Relaxed point defects in LiMoO2 (R-3m)

Each is one defect in a periodic cell, named by the atoms that it adds and removes. Nearby atoms may have rearranged, and its site needn't be the most stable one. Unless it was free, the lattice is the bulk crystal's, which may come from another functional.

One interstitial H atom (HLi8Mo8O16, net moment 1 μB), relaxed in r2SCAN+U with the lattice free:
33
Lattice="3.0783 -1.778 4.9128 -1.6141 -5.9628 9.9592 -5.9451 -10.4109 -0.0384" pbc="T T T"
O -1.568 -4.402 1.156
O -0.148 -1.751 1.228
O -4.486 -9.534 1.276
O -3.134 -7.023 1.375
Mo -0.054 -3.546 2.436
Mo -2.996 -8.758 2.63
H -3.081 -8.887 4.261
Li -5.975 -12.202 4.896
Li -3.049 -12.131 4.859
Li -0.098 -6.814 4.875
O -4.583 -11.18 6.141
O -1.601 -5.942 6.128
O -3.183 -8.497 6.31
O -6.197 -13.695 6.351
Mo -2.987 -10.37 7.338
Mo 0.029 -5.197 7.331
Mo -4.463 -12.937 7.365
Mo -1.536 -7.692 7.382
O -2.803 -12.19 8.487
O 0.158 -6.988 8.51
O -1.547 -9.419 8.556
O 1.547 -4.324 8.602
Li -2.969 -8.65 9.815
Li -5.822 -13.86 9.892
Li -1.756 -11.257 9.9
Li -0.091 -8.617 9.869
Li 1.34 -6.001 9.926
Mo -3.075 -12.141 12.339
Mo -0.108 -6.949 12.341
O -4.375 -16.719 13.397
O -2.857 -13.883 13.543
O -1.457 -11.333 13.478
O -0.057 -8.698 13.562
